Relaxed surfaces of Bi13O20 (I23)

Miller indices refer to the conventional cell with roughly a = 10.3 Å. A slab's termination, or an adsorbate's site, needn't be the most stable one. Unless it was free, the lattice is the bulk crystal's, which may come from another functional.

A (211) slab (39 Bi and 60 O atoms, net moment 1 μB), relaxed in r2SCAN with the first 39 atoms held:
99
Lattice="8.9387 0 0 0 14.5969 0 0 0 26.9527" pbc="T T F"
O 3.669 5.347 11.295
Bi 0.106 13.187 11.444
O 3.687 0 11.47
Bi 6.045 1.05 11.506
O 8.141 1.819 11.509
Bi 6.065 6.248 11.492
O 5.161 8.088 11.813
O 1.867 2.726 11.897
O 1.867 11.871 11.897
Bi 7.986 9.525 12.171
O 7.826 7.298 12.404
Bi 3.742 3.637 12.729
Bi 0.762 6.122 12.777
O 8.348 4.557 12.94
O 8.141 11.988 12.876
O 3.678 10.037 13.091
Bi 0.106 2.46 13.263
O 0.698 9.25 13.396
O 0.858 0 13.471
Bi 2.98 0 13.471
O 6.318 0 13.471
O 5.369 5.479 13.469
Bi 6.045 12.37 13.543
O 6.658 9.907 13.925
Bi 2.027 10.96 13.942
O 2.389 4.56 14.003
O 6.649 2.741 14.142
Bi 5.006 8.709 14.299
O 3.687 1.733 14.471
O 3.687 12.864 14.471
Bi 6.721 4.838 14.906
O 0.69 6.509 14.975
Bi 6.045 1.176 15.363
O 6.649 12.645 15.509
Bi 3.085 5.888 15.658
O 6.666 7.298 15.684
Bi 0.085 8.349 15.72
O 2.182 9.118 15.723
Bi 0.106 13.547 15.705
Bi 3.378 7.903 7.121
O 1.713 9.015 7.245
O 4.99 9.171 7.226
Bi 6.298 5.914 7.458
Bi 3.464 13.625 7.517
O 7.865 4.673 7.807
O 7.864 9.921 7.755
O 2.725 0.917 7.852
Bi 4.917 2.229 8.071
O 5.184 14.571 8.258
O 4.955 4.717 8.452
Bi 0.756 10.555 8.576
O 5.472 11.889 8.65
Bi 6.986 13.301 8.693
Bi 0.153 7.235 8.773
Bi 6.083 9.786 8.879
O 0.911 2.991 9.062
O 6.922 7.127 9.123
O 3.329 7.255 9.168
O 6.637 2.064 9.271
O 2.569 12.902 9.253
Bi 2.868 4.957 9.419
O 3.727 2.631 9.789
Bi 8.057 3.692 9.765
O 3.496 10.104 9.948
O 8.284 11.817 9.905
Bi 1.977 1.39 9.97
O 0.568 8.93 10.015
O 0.748 5.886 10.257
O 6.711 13.82 10.73
Bi 3.743 12.112 10.785
Bi 3.079 8.455 11.095
O 4.91 10.047 16.021
O 8.135 0.818 16.116
O 4.838 4.537 16.118
O 1.874 0.048 16.32
Bi 2.077 2.213 16.343
Bi 6.47 11.094 17.043
O 2.239 4.787 17.198
O 2.166 11.822 17.199
O 3.808 1.955 17.437
O 6.622 2.608 17.422
Bi 3.611 13.528 17.379
O 4.094 7.388 17.466
Bi 3.151 9.718 17.515
Bi 6.091 7.241 17.638
O 8.87 7.212 17.633
O 8.591 13.309 17.856
O 0.754 2.36 18.138
Bi 4.919 3.664 18.075
O 4.942 11.863 18.119
Bi 8.056 1.179 18.265
Bi 0.367 5.129 18.272
O 6.616 5.486 18.421
O 6.811 8.838 18.618
O 1.138 9.653 18.637
Bi 1.046 12.203 19.024
O 2.551 13.617 19.18
Bi 8.927 8.201 19.585
O 0.99 6.285 19.856

A (111) slab (52 Bi and 80 O atoms, net moment 1.1 μB), relaxed in r2SCAN with the first 62 atoms held:
132
Lattice="14.5969 0 0 7.2985 12.6413 0 0 0 25.3692" pbc="T T F"
Bi 16.007 5.042 10.369
Bi 10.96 8.899 10.369
Bi 16.823 11.341 10.369
O 15.386 2.557 10.524
O 9.118 10.679 10.524
O 19.287 12.047 10.524
O 12.778 4.212 10.732
O 19.157 8.96 10.732
O 11.856 12.111 10.732
Bi 14.597 8.428 11.322
Bi 8.349 2.249 11.408
Bi 13.547 2.235 11.428
Bi 5.072 4.287 11.408
Bi 8.475 6.106 11.408
Bi 20.485 10.614 11.428
Bi 9.759 12.433 11.428
O 7.298 4.214 11.681
O 6.509 1.504 12.012
O 17.206 4.668 12.021
O 10.039 4.885 12.012
O 5.347 6.252 12.012
O 14.597 6.427 12.03
O 10.037 8.048 12.021
O 12.864 9.428 12.03
O 16.329 9.428 12.03
O 16.549 12.567 12.021
Bi 12.136 5.649 12.084
Bi 18.234 7.686 12.084
Bi 13.421 11.948 12.084
O 0 0 12.18
O 14.597 3.148 13.189
O 10.024 11.068 13.189
O 19.17 11.068 13.189
Bi 10.96 0.471 13.349
Bi 2.227 2.914 13.349
Bi 8.709 9.256 13.349
O 9.118 2.252 13.504
O 4.69 3.619 13.504
O 8.088 6.77 13.504
O 4.56 0.532 13.712
O 11.856 3.683 13.712
O 5.479 8.426 13.712
Bi 0 0 14.302
Bi 5.888 2.187 14.408
Bi 9.759 4.006 14.408
Bi 6.248 6.449 14.408
Bi 15.647 6.463 14.387
Bi 12.37 8.5 14.387
Bi 15.773 10.319 14.387
O 14.597 8.428 14.661
O 1.733 1 15.009
O 12.864 1 15.009
O 16.549 4.139 15
O 13.808 5.718 14.992
O 9.907 8.882 15
O 17.338 9.099 14.992
O 12.645 10.466 14.992
O 7.298 10.641 15.009
O 17.335 12.262 15
Bi 13.421 3.52 15.064
Bi 19.435 9.862 15.064
Bi 10.935 11.9 15.064
O 9.807 2.719 7.31
O 4.75 2.788 7.31
O 7.338 7.134 7.31
Bi 8.521 0.957 7.582
Bi 3.867 4.784 7.582
Bi 9.508 6.901 7.582
Bi 7.298 4.214 7.772
O 5.997 0.147 7.884
O 11.471 5.12 7.884
O 16.425 6.082 7.878
O 4.428 7.374 7.884
O 11.651 8.017 7.878
O 15.714 11.184 7.878
Bi 12.954 6.552 8.403
Bi 17.043 7.942 8.403
Bi 13.795 10.788 8.403
Bi 12.352 0.098 8.544
Bi 1.207 1.895 8.544
Bi 8.336 10.648 8.544
O 0 0 8.778
O 7.403 2.399 8.926
O 5.675 5.03 8.926
O 8.817 5.212 8.926
Bi 4.955 1.563 8.988
Bi 10.766 3.509 8.988
Bi 6.175 7.569 8.988
O 2.754 0.665 9.06
O 12.644 2.053 9.06
O 6.497 9.924 9.06
O 9.865 0.548 9.17
O 2.84 3.824 9.17
O 9.19 8.27 9.17
O 14.597 8.428 9.298
O 12.016 6.916 10.332
O 17.196 6.949 10.332
O 14.578 11.418 10.332
O 7.298 4.214 15.257
O 4.625 2.688 16.173
O 9.957 2.661 16.173
O 7.314 7.292 16.173
Bi 8.84 0.805 16.569
Bi 3.575 4.584 16.569
O 16.013 6.695 16.555
Bi 9.48 7.253 16.569
O 12.389 8.068 16.555
O 15.389 10.52 16.555
O 11.954 4.738 16.696
O 19.113 7.983 16.696
O 12.723 12.561 16.696
Bi 12.393 0.224 17.117
Bi 1.296 1.797 17.117
Bi 8.206 10.621 17.117
Bi 13.699 6.516 17.217
Bi 16.701 8.606 17.217
Bi 13.39 10.161 17.217
Bi 7.298 4.214 17.286
O 0 0 17.473
O 2.817 0.535 17.675
O 12.725 2.172 17.675
O 6.354 9.934 17.675
O 7.322 2.283 17.8
O 5.614 5.159 17.8
O 8.959 5.2 17.8
Bi 4.732 1.433 17.94
Bi 10.99 3.381 17.94
Bi 6.174 7.827 17.94
O 10.283 0.678 17.985
O 2.744 3.397 17.985
O 14.597 8.428 18.001
O 8.868 8.566 17.985

A (301) slab (52 Bi and 80 O atoms, net moment 4 μB), relaxed in r2SCAN with the first 44 atoms held:
132
Lattice="10.3216 0 0 5.1608 16.3198 0 0 0 27.4142" pbc="T T F"
Bi 4.995 0.481 11.377
O 10.228 3.783 11.613
Bi 10.487 5.841 11.617
O 7.655 7.635 11.721
O 2.667 7.813 11.78
Bi 5.161 13.056 12.075
O 7.827 1.979 12.37
O 2.494 2.156 12.429
Bi 5.326 3.951 12.534
O 5.067 6.009 12.537
Bi 10.156 9.311 12.773
O 6.386 11.506 12.85
O 8.944 15.615 12.83
O 1.927 5.309 12.901
O 11.7 15.556 13.007
Bi 13.653 16.252 12.966
O 13.555 10.618 13.294
Bi 6.99 16.148 13.28
O 5.254 8.624 13.409
Bi 3.314 6.949 13.552
O 14.257 13.831 13.625
Bi 7.007 7.263 13.656
O 9.096 5.753 13.789
Bi 12.168 12.321 13.758
Bi 8.475 12.634 13.863
O 10.415 10.96 14.006
Bi 1.829 3.436 14.134
O 8.394 8.966 14.12
Bi 8.493 3.331 14.448
O 6.539 4.028 14.407
O 7.088 14.275 14.513
O 3.783 3.969 14.585
O 11.547 8.078 14.564
Bi 4.995 10.273 14.641
O 10.228 13.574 14.877
Bi 10.487 15.633 14.881
O 2.494 1.107 14.985
O 7.827 1.285 15.044
Bi 10.322 6.528 15.339
O 7.827 11.771 15.634
O 12.816 11.948 15.693
Bi 5.326 13.743 15.798
O 5.067 15.801 15.801
Bi 4.995 2.783 16.037
Bi 12.836 8.688 7.468
O 5.765 10.634 7.534
O 3.656 2.274 7.603
Bi 5.969 8.552 7.618
O 2.804 6.423 7.776
Bi 2.997 0.277 7.975
Bi 10.961 5.875 8.035
O 10.943 7.953 8.148
Bi 11.876 16.283 8.171
O 1.122 0.981 8.284
Bi 5.249 3.305 8.352
Bi 5.648 12.51 8.405
O 12.878 14.387 8.424
O 5.738 6.124 8.53
O 7.481 14.188 8.495
O 8.526 0.826 8.609
O 4.22 8.526 8.814
O 12.433 10.199 8.893
O 7.301 8.557 9.207
O 10.306 12.538 9.348
Bi 10.34 10.467 9.431
Bi 15.225 15.94 9.407
O 6.022 1.676 9.488
O 9.182 5.739 9.482
Bi 3.699 6.195 9.754
O 7.126 11.841 9.82
O 11.831 5.453 9.902
O 4.168 4.028 9.983
Bi 7.271 6.332 10.033
O 10.803 15.316 9.978
O 3.167 0.561 10.123
O 4.287 12.327 10.163
Bi 8.441 13.586 10.196
Bi 12.316 13.664 10.251
Bi 1.792 2.438 10.451
Bi 8.541 2.796 10.595
O 10.344 1.167 10.858
Bi 6.881 9.969 11.032
O 13.662 15.288 11.02
Bi 3.187 9.834 11.114
O 7.126 4.495 11.3
O 11.508 10.529 11.295
O 8.852 10.433 11.402
O 6.536 14.45 11.463
O 11.697 5.134 15.952
O 3.691 9.151 16.013
O 6.347 9.054 16.12
O 12.286 15.089 16.114
Bi 8.348 9.75 16.301
O 8.501 4.296 16.395
Bi 12.042 9.615 16.382
O 10.344 2.097 16.556
Bi 8.541 0.468 16.819
Bi 1.792 0.826 16.963
Bi 7.155 5.92 17.163
Bi 3.28 5.998 17.218
O 3.167 2.703 17.291
O 9.448 7.257 17.251
O 5.642 4.268 17.436
Bi 12.432 13.251 17.381
O 9.329 15.555 17.432
O 6.67 14.13 17.513
O 12.287 7.743 17.594
Bi 8.86 13.389 17.661
O 6.022 1.588 17.926
O 14.343 13.845 17.932
Bi 10.064 3.644 18.007
Bi 5.179 9.117 17.983
O 5.145 7.045 18.066
O 12.462 11.027 18.208
O 7.272 9.385 18.522
O 9.381 11.058 18.6
O 8.526 2.438 18.806
O 2.32 5.395 18.919
O 10.899 13.46 18.885
O 7.717 5.197 18.99
Bi 10.809 7.074 19.009
O 1.122 2.282 19.13
Bi 10.41 16.279 19.062
Bi 6.715 3.301 19.243
O 5.783 11.63 19.267
Bi 2.997 2.987 19.439
Bi 5.8 13.709 19.379
O 7.965 13.161 19.638
O 3.656 0.99 19.811
Bi 11.129 11.032 19.796
O 10.926 8.95 19.88
Bi 7.676 10.896 19.947

A (110) slab (26 Bi and 40 O atoms), relaxed in r2SCAN with the first 29 atoms held:
66
Lattice="8.9387 0 0 -2.9796 8.4275 0 0 0 29.0598" pbc="T T F"
O 0.707 1 11.704
O 5.369 4.212 11.79
O 3.669 2.038 11.923
Bi 3.065 0.073 12.198
Bi 6.721 5.649 12.431
O 2.182 7.833 12.58
O -0.59 3.683 12.712
O 2.389 4.746 12.709
O 4.846 6.854 12.697
Bi 7.986 0.471 13.608
Bi 3.742 3.472 13.633
O 1.867 2.64 14.544
O 6.649 4.885 14.528
O -2.281 8.048 14.531
O 3.678 0.454 14.661
Bi 0.106 4.006 14.809
Bi 2.027 7.128 15.043
O 3.678 8.353 15.318
O 8.141 2.252 15.45
O 3.687 5.214 15.537
Bi 2.027 0.829 15.859
Bi 6.045 6.106 16.093
Bi 6.045 2.249 16.219
O -0.798 6.77 16.48
O 3.687 2.213 17.269
O 0.858 4.214 17.269
Bi 2.98 4.214 17.269
O 6.318 4.214 17.269
O 1.867 7.361 17.269
O 3.997 0.601 7.454
O -1.735 5.116 7.566
Bi -0.686 3.246 7.884
Bi 6.127 0.335 8.012
O 5.637 7.619 7.976
O 0.977 4.383 8.228
Bi 5.473 5.625 8.499
O 0.849 1.687 8.671
Bi 0.44 6.454 8.674
O 2.536 6.915 8.717
Bi 3.163 1.94 8.767
O 5.352 2.045 9.303
Bi 0.344 0.113 9.849
O 2.707 0.168 9.947
O -1.164 3.399 9.996
O 7.22 0.321 10.069
O 6.483 6.468 10.191
O 0.712 5.86 10.74
Bi 0.805 3.684 11.127
Bi 6.27 2.274 11.172
Bi 3.119 6.393 11.39
O 6.586 1.495 18.091
Bi 0.228 6.311 18.251
Bi 0.112 2.345 18.649
Bi 3.701 7.763 18.701
O 6.607 6.233 19.341
Bi 6.1 4.19 19.438
O -0.551 8.349 19.396
Bi 4.023 1.405 19.605
O 3.759 5.161 19.732
O 1.886 2.714 19.789
O -0.765 3.837 19.759
O 8.421 0.496 19.936
O 2.27 8.059 20.105
Bi -2.032 7.76 20.731
Bi 2.654 4.125 21.159
O 4 2.606 21.479

A (110) slab (26 Bi and 40 O atoms, net moment 2 μB), relaxed in r2SCAN with the first 28 atoms held:
66
Lattice="8.9387 0 0 -2.9796 8.4275 0 0 0 29.0817" pbc="T T F"
O 6.649 1.504 11.681
Bi 0.106 6.449 11.942
Bi 3.742 7.734 12.068
Bi 0.106 2.187 12.302
O 3.687 5.214 12.624
O -0.59 8.426 12.711
O 6.649 6.252 12.843
Bi 6.045 4.287 13.118
Bi 3.742 1.435 13.352
O -0.798 3.619 13.5
O 8.348 0.532 13.63
O 1.867 2.64 13.617
O 2.389 7.897 13.633
Bi 2.027 4.685 14.528
Bi -2.218 7.686 14.553
O 3.669 0.671 15.449
O 3.678 3.834 15.452
O 4.846 6.854 15.464
O 6.658 4.668 15.581
Bi 3.085 8.22 15.73
Bi -0.953 2.914 15.964
O 0.698 4.139 16.238
O 2.182 6.466 16.371
O 0.707 1 16.458
Bi 5.006 5.042 16.78
Bi 3.065 1.892 17.014
Bi 0.085 6.463 17.14
O 5.161 2.557 17.401
Bi 8.352 0.927 7.494
O 1.258 2.162 7.815
O -2.262 7.925 8.187
O 6.992 4.643 8.291
O 3.905 0.482 8.383
Bi 0.135 4.059 8.58
Bi 2.152 7.197 8.697
O 6.765 0.017 8.824
O 8.08 2.273 9.195
O 3.777 5.329 9.272
Bi 2.142 0.759 9.363
Bi 6.14 6.019 9.558
Bi 5.933 2.303 9.858
O -0.727 6.793 10.096
O 0.766 4.237 10.678
O 1.913 7.318 10.843
Bi 3.003 4.279 10.87
O 3.705 2.308 10.969
O 6.275 4.193 10.955
O 6.9 0.048 18.112
O 7.82 3.1 18.127
Bi 0.054 0.044 18.212
O 3.283 0.029 18.239
O -2.22 6.348 18.404
O 0.688 5.793 18.986
Bi 6.153 2.148 19.223
Bi 0.648 3.581 19.524
Bi 2.981 6.486 19.719
O 0.785 1.124 19.81
O 5.409 4.162 19.886
O 3.72 2.17 20.257
Bi 3.089 0.214 20.385
Bi 6.762 5.694 20.502
O 2.132 8.056 20.699
O -0.933 3.926 20.791
O 2.266 4.723 20.894
O 4.599 6.121 21.267
Bi 4.049 3.97 21.588

A (111) slab (52 Bi and 80 O atoms, net moment 2 μB), relaxed in r2SCAN with the first 46 atoms held:
132
Lattice="14.5969 0 0 7.2985 12.6413 0 0 0 26.2827" pbc="T T F"
O 4.573 2.64 11.219
O 10.024 2.64 11.219
O 7.298 7.361 11.219
Bi 8.709 0.829 11.379
Bi 3.662 4.685 11.379
Bi 9.525 7.128 11.379
O 16.416 6.466 11.534
O 11.988 7.833 11.534
O 15.386 10.984 11.534
O 11.859 4.746 11.741
O 19.154 7.897 11.741
O 12.778 12.64 11.741
Bi 7.298 4.214 12.332
Bi 12.37 0.073 12.417
Bi 1.176 1.892 12.417
Bi 13.187 6.401 12.437
Bi 17.057 8.22 12.437
Bi 8.349 10.677 12.417
Bi 13.547 10.662 12.437
O 0 0 12.69
O 9.907 0.454 13.03
O 2.741 0.671 13.021
O 12.645 2.038 13.021
O 7.298 2.213 13.039
O 2.738 3.834 13.03
O 5.566 5.214 13.039
O 9.031 5.214 13.039
O 9.25 8.353 13.03
O 6.509 9.932 13.021
Bi 4.838 1.435 13.094
Bi 10.935 3.472 13.094
Bi 6.122 7.734 13.094
O 14.597 8.428 13.189
O 11.871 6.854 14.198
O 17.323 6.854 14.198
O 14.597 11.575 14.198
Bi 16.007 5.042 14.358
Bi 10.96 8.899 14.358
Bi 16.823 11.341 14.358
O 15.386 2.557 14.513
O 9.118 10.679 14.513
O 19.287 12.047 14.513
O 12.778 4.212 14.721
O 19.157 8.96 14.721
O 11.856 12.111 14.721
Bi 14.597 8.428 15.311
O 0 0 6.956
O 14.795 4.098 8.257
O 10.749 10.421 8.257
O 18.247 10.764 8.257
Bi 10.978 0.295 8.455
Bi 2.065 2.987 8.455
Bi 8.853 9.36 8.455
O 4.385 0.713 8.728
O 9.22 1.742 8.732
O 11.787 3.441 8.728
O 4.197 3.786 8.732
O 8.479 7.114 8.732
O 5.723 8.488 8.728
Bi 0 0 8.88
Bi 5.568 2.375 9.301
Bi 9.756 3.635 9.301
Bi 6.571 6.632 9.301
Bi 15.622 6.414 9.504
Bi 12.34 8.547 9.504
Bi 15.829 10.322 9.504
O 14.597 8.428 9.638
O 12.829 0.469 9.79
O 1.29 1.297 9.79
O 7.776 10.875 9.79
Bi 13.468 3.691 9.877
Bi 19.263 9.818 9.877
Bi 11.059 11.774 9.877
O 13.716 5.861 10.154
O 17.26 8.948 10.154
O 12.815 10.473 10.154
O 16.492 4.068 10.266
O 7.298 4.214 10.252
O 9.874 8.966 10.266
O 17.425 12.249 10.266
Bi 8.387 2.239 15.223
Bi 5.044 4.258 15.223
Bi 8.464 6.144 15.223
Bi 13.519 2.154 15.347
O 7.298 4.214 15.255
Bi 20.569 10.63 15.347
Bi 9.703 12.498 15.347
O 6.553 1.518 16.017
O 17.256 4.691 15.991
O 10.006 4.916 16.017
O 5.336 6.207 16.017
O 10.032 7.993 15.991
O 16.503 12.598 15.991
Bi 12.249 5.674 16.068
O 14.695 6.283 16.135
Bi 18.156 7.771 16.068
O 12.691 9.414 16.135
O 16.405 9.585 16.135
Bi 13.386 11.838 16.068
O 0 0 16.226
O 14.55 3.056 17.124
O 19.272 11.073 17.124
O 9.968 11.154 17.124
Bi 10.942 0.344 17.549
O 8.683 2.645 17.485
Bi 2.125 2.993 17.549
O 5.248 3.799 17.485
O 7.965 6.197 17.485
Bi 8.828 9.304 17.549
O 4.692 0.579 17.706
O 11.75 3.774 17.706
O 5.453 8.289 17.706
Bi 6.222 2.066 18.052
Bi 9.696 4.355 18.052
Bi 5.977 6.22 18.052
Bi 15.469 6.372 18.191
Bi 12.381 8.701 18.191
Bi 15.942 10.21 18.191
Bi 0 0 18.33
O 14.597 8.428 18.412
O 1.823 1.03 18.639
O 12.793 1.064 18.639
O 7.279 10.547 18.639
O 13.586 5.693 18.708
O 17.471 8.919 18.708
O 12.734 10.671 18.708
Bi 13.537 3.566 18.959
O 15.953 4.211 19.02
O 10.267 9.361 19.02
Bi 19.337 9.941 18.959
O 17.57 11.71 19.02
Bi 10.916 11.776 18.959

A (310) slab (52 Bi and 80 O atoms, net moment 4 μB), relaxed in r2SCAN with the first 66 atoms held:
132
Lattice="10.3216 0 0 -5.1608 16.3198 0 0 0 29.3093" pbc="T T F"
O 6.386 2.489 11.473
O 2.667 16.025 11.738
O 7.088 5.702 11.804
O 5.254 11.722 11.855
O -2.667 15.966 11.915
O 3.936 4.814 12.248
O -1.927 11.011 12.197
Bi 1.847 1.581 12.287
Bi 5.326 6.987 12.336
O 6.539 8.86 12.259
O 3.783 9.037 12.318
O -0.094 6.066 12.504
Bi -0.165 12.358 12.542
Bi 8.475 1.477 12.601
Bi 1.829 8.587 12.851
Bi 5.161 3.264 13.023
Bi -1.829 8.901 12.955
Bi 3.332 13.947 13.09
Bi -3.332 14.261 13.195
Bi 8.475 5.051 13.444
O -0.094 0.462 13.541
Bi 4.995 10.49 13.503
O -1.378 13.81 13.727
Bi 0.165 15.861 13.71
O 3.936 1.714 13.797
Bi 1.847 4.947 13.758
O 3.233 11.837 13.849
O 1.378 13.988 13.787
O 2.494 6.882 14.13
O 7.088 0.826 14.242
O 0.094 11.125 14.191
O 7.827 6.823 14.308
O 6.386 4.039 14.572
O 6.386 12.281 14.737
O -2.494 9.497 15.002
O 0.094 5.194 15.119
O -3.233 15.494 15.068
O 2.494 9.438 15.179
O 1.378 2.332 15.523
O 3.233 4.483 15.461
O 3.936 14.606 15.512
Bi 0.165 0.459 15.6
O 8.944 2.509 15.582
Bi 1.847 11.373 15.551
Bi 4.995 5.83 15.806
O -0.094 15.858 15.768
Bi -1.847 11.268 15.865
Bi 6.99 2.059 16.115
Bi 3.332 2.373 16.219
Bi 5.161 13.056 16.287
Bi -1.829 7.419 16.354
Bi 1.829 7.733 16.459
Bi -1.847 14.843 16.708
Bi -0.165 3.962 16.767
O -0.094 10.254 16.805
O 3.783 7.282 16.991
Bi 5.326 9.333 16.974
Bi 1.847 14.739 17.022
O 8.394 5.309 17.113
O 6.539 7.46 17.05
O 3.936 11.506 17.061
O 7.655 0.354 17.394
O 5.254 4.597 17.455
O -3.233 10.618 17.506
O 2.667 0.295 17.572
O -3.936 13.831 17.836
Bi 7.126 1.826 7.497
O 7.819 3.653 8.078
Bi 0.601 13.644 8.078
O 2.626 13.146 8.311
O 5.434 1.986 8.695
O 2.472 5.962 8.735
O 1.614 9.218 8.668
O 8.471 1.13 8.941
O -1.509 15.536 9.036
O 1.268 15.422 9.089
Bi 3.222 7.793 9.312
Bi -0.219 2.73 9.406
O -0.163 12.29 9.408
O 5.396 12.875 9.45
Bi 0.089 10.038 9.75
Bi 3.53 11.901 9.804
Bi 3.257 15.301 9.766
Bi -3.319 15.1 9.89
Bi 3.301 4.378 10.029
Bi 6.879 4.231 10.071
Bi 4.874 0.619 10.187
O 4.845 6.699 10.343
Bi 0.14 6.301 10.45
Bi -3.419 11.536 10.525
O 3.174 1.994 10.595
O 1.322 4.153 10.623
O 8.853 3.834 10.673
O -0.823 8.337 10.703
O 0.131 1.283 10.896
O 1.985 7.294 11.028
O -2.629 13.447 10.992
O 2.758 13.409 11.044
O 1.175 10.526 11.406
O 1.175 5.794 17.903
O 2.758 2.911 18.265
O 7.692 2.873 18.317
O 1.985 9.026 18.281
O 0.131 15.037 18.413
O -0.823 7.983 18.606
O -1.468 12.485 18.637
O 1.322 12.167 18.686
O 3.174 14.326 18.714
Bi 6.902 4.784 18.784
Bi 0.14 10.019 18.86
O 4.845 9.621 18.966
Bi 4.874 15.7 19.122
Bi -3.443 12.089 19.238
Bi 3.301 11.942 19.281
Bi 7.003 1.219 19.419
Bi 3.257 1.019 19.543
Bi 3.53 4.419 19.506
Bi 0.089 6.282 19.559
O 5.396 3.445 19.859
O -0.163 4.03 19.901
Bi -0.219 13.589 19.903
Bi 3.222 8.527 19.997
O 1.268 0.898 20.22
O 8.812 0.784 20.273
O -1.851 15.19 20.368
O 1.614 7.102 20.641
O 2.472 10.358 20.575
O 5.434 14.334 20.614
O 2.626 3.173 20.998
Bi 0.601 2.676 21.231
O -2.503 12.667 21.231
Bi -3.195 14.494 21.812
